Relaxed structures: Fe6InGe

Shear strain was applied to Fe6InGe between [110] and [001]. The strain is the decrease of the right angle between them, in hundredths of a radian. Indices refer to the conventional cell of the ordered crystal (P4/mmm). Only the atoms relaxed in the strained cells.

Fe6InGe (P4/mmm), spin-polarized, relaxed in PBEsol:
{"group": "P4/mmm", "cell": {"a": 3.692, "c": 7.252}, "sites": [["Fe", "1a", 0, 0, 0], ["Fe", "1b", 0, 0, 0.5], ["Fe", "4i", 0, 0.5, 0.2629], ["Ge", "1d", 0.5, 0.5, 0.5], ["In", "1c", 0.5, 0.5, 0]]}

Fe6InGe (P4/mmm), spin-polarized, relaxed in HSE06 (doubtful):
{"group": "P4/mmm", "cell": {"a": 3.956, "c": 7.082}, "sites": [["Fe", "1a", 0, 0, 0], ["Fe", "1b", 0, 0, 0.5], ["Fe", "4i", 0, 0.5, 0.2632], ["Ge", "1d", 0.5, 0.5, 0.5], ["In", "1c", 0.5, 0.5, 0]]}

Fe6InGe (P4/mmm), +1.5% shear strain between [110] and [001], spin-polarized, relaxed in PBEsol:
{"group": "C2/m", "cell": {"a": 5.222, "b": 5.221, "c": 7.252, "beta": 90.86}, "sites": [["Fe", "2a", 0, 0, 0], ["Fe", "2c", 0, 0, 0.5], ["Fe", "8j", 0.2496, 0.2492, 0.2629], ["Ge", "2d", 0, 0.5, 0.5], ["In", "2b", 0, 0.5, 0]]}

Fe6InGe (P4/mmm), +1.5% shear strain between [110] and [001], spin-polarized, relaxed in HSE06 (doubtful):
{"group": "C2/m", "cell": {"a": 5.593, "b": 5.593, "c": 7.086, "beta": 90.86}, "sites": [["Fe", "2a", 0, 0, 0], ["Fe", "2c", 0, 0, 0.5], ["Fe", "8j", 0.2493, 0.249, 0.2632], ["Ge", "2d", 0, 0.5, 0.5], ["In", "2b", 0, 0.5, 0]]}

Fe6InGe (P4/mmm), +3% shear strain between [110] and [001], spin-polarized, relaxed in PBEsol:
{"group": "C2/m", "cell": {"a": 5.222, "b": 5.221, "c": 7.253, "beta": 91.72}, "sites": [["Fe", "2a", 0, 0, 0], ["Fe", "2c", 0, 0, 0.5], ["Fe", "8j", 0.2491, 0.2484, 0.263], ["Ge", "2d", 0, 0.5, 0.5], ["In", "2b", 0, 0.5, 0]]}

Fe6InGe (P4/mmm), +3% shear strain between [110] and [001], spin-polarized, relaxed in HSE06 (doubtful):
{"group": "C2/m", "cell": {"a": 5.594, "b": 5.593, "c": 7.086, "beta": 91.73}, "sites": [["Fe", "2a", 0, 0, 0], ["Fe", "2c", 0, 0, 0.5], ["Fe", "8j", 0.2486, 0.2479, 0.2634], ["Ge", "2d", 0, 0.5, 0.5], ["In", "2b", 0, 0.5, 0]]}

Fe6InGe (P4/mmm), +4.5% shear strain between [110] and [001], spin-polarized, relaxed in PBEsol:
{"group": "C2/m", "cell": {"a": 5.223, "b": 5.221, "c": 7.254, "beta": 92.58}, "sites": [["Fe", "2a", 0, 0, 0], ["Fe", "2c", 0, 0, 0.5], ["Fe", "8j", 0.2487, 0.2476, 0.2631], ["Ge", "2d", 0, 0.5, 0.5], ["In", "2b", 0, 0.5, 0]]}

Fe6InGe (P4/mmm), +4.5% shear strain between [110] and [001], spin-polarized, relaxed in HSE06 (doubtful):
{"group": "C2/m", "cell": {"a": 5.594, "b": 5.593, "c": 7.088, "beta": 92.59}, "sites": [["Fe", "2a", 0, 0, 0], ["Fe", "2c", 0, 0, 0.5], ["Fe", "8j", 0.2481, 0.2471, 0.2636], ["Ge", "2d", 0, 0.5, 0.5], ["In", "2b", 0, 0.5, 0]]}
